Mg2NiS2O2 (Cmmm)

This crystal was built from Mg2PdO4 (Cmmm; itself a constructed crystal) by replacing Pd by Ni, then replacing 50% of the O by S in an ordered pattern.

How was it computed?
We optimised the atoms and lattice with plane-wave r2SCAN in VASP, keeping the symmetry. We then ran PBEsol+SOC (VASP) on the result. For comparison we relaxed it with PBEsol (Quantum ESPRESSO).

Computing times, on virtual CPUs of a shared Intel Xeon server
Method | k-points | One run
r2SCAN (VASP) | 8×8×14 | not given
r2SCAN (GPAW) | 8×8×14 | 13 min on 8 CPUs
PBEsol (Quantum ESPRESSO) | 8×8×14 | not given
PBEsol+SOC (VASP) | 8×8×14 | not given
TPSS (VASP) | 8×8×14 | not given
PBEsol+DMFT (w2dynamics) | 12×6×6 | not given
One run is the wall time to compute the 7-atom cell from scratch, at fixed geometry with those k-points, plus any analysis of its bands, orbitals and charges, which differs between methods. DMFT's k-points and times are for primitive cells, which can have fewer atoms, and one run covers its bands and all the iterations of its loop.

An atom moved by 0.8 Å as the cell relaxed, so its bonds may not be those that it was built with. The cell's proportions changed by 50% as it relaxed. r2SCAN tends to overstate a metal's moments. The formation energy's elemental references include the S8 molecule. The density of states is a broadened average over interpolated bands, and can be 20% or more from the value at the Fermi level itself. The spins were started parallel, and another order may lie lower.

What does the calculation predict?
Property | Method and value
Formation energy (eV/atom) | r2SCAN gives −1.442, PBEsol gives −1.285
Spin moment per atom (μB) | r2SCAN gives 0.16, PBEsol gives 0.05, PBEsol+SOC gives 0.09
Volume per atom (Å³) | r2SCAN gives 13.18, PBEsol gives 12.83
Density of states within 0.4 eV of E_F (states/eV per atom) | r2SCAN gives 0.25, PBEsol gives 0.28, PBEsol+SOC gives 0.33

It has no band gap in r2SCAN, and the states at the Fermi level are mainly Ni d, S p and O p. The hybrid HSE06 in the program VASP has no result, as it failed a test of convergence. Dynamical mean-field theory (PBEsol+DMFT in w2dynamics; U = 8.9 eV and J = 0.93 eV on Ni d; a static U of 8 eV on O p and 3 eV on S p) describes the paramagnet at 600 K. Such results depend on U and J, and some true Mott insulators stay metals. The paramagnet is a bad metal, in which d electrons of Ni scatter too strongly to form quasiparticles, so it has no mass enhancement. It has unscreened d moments of up to 1.8 μB.

What is known of its stability?
At 0 K, the machine-learned potential PET-OMat-S finds a vibration that is very soft or unstable.

Where are the atoms?
The crystal is orthorhombic (Cmmm). Its primitive cell in extended XYZ format, in Å:
7
Lattice="4.0143 -3.5695 0 4.0143 3.5695 0 0 0 3.2191" pbc="T T T"
O 2.759 0 0
O 5.269 0 0
S 4.014 -2.464 1.61
S 4.014 2.464 1.61
Mg 2.007 1.785 0
Mg 2.007 -1.785 0
Ni 4.014 0 1.61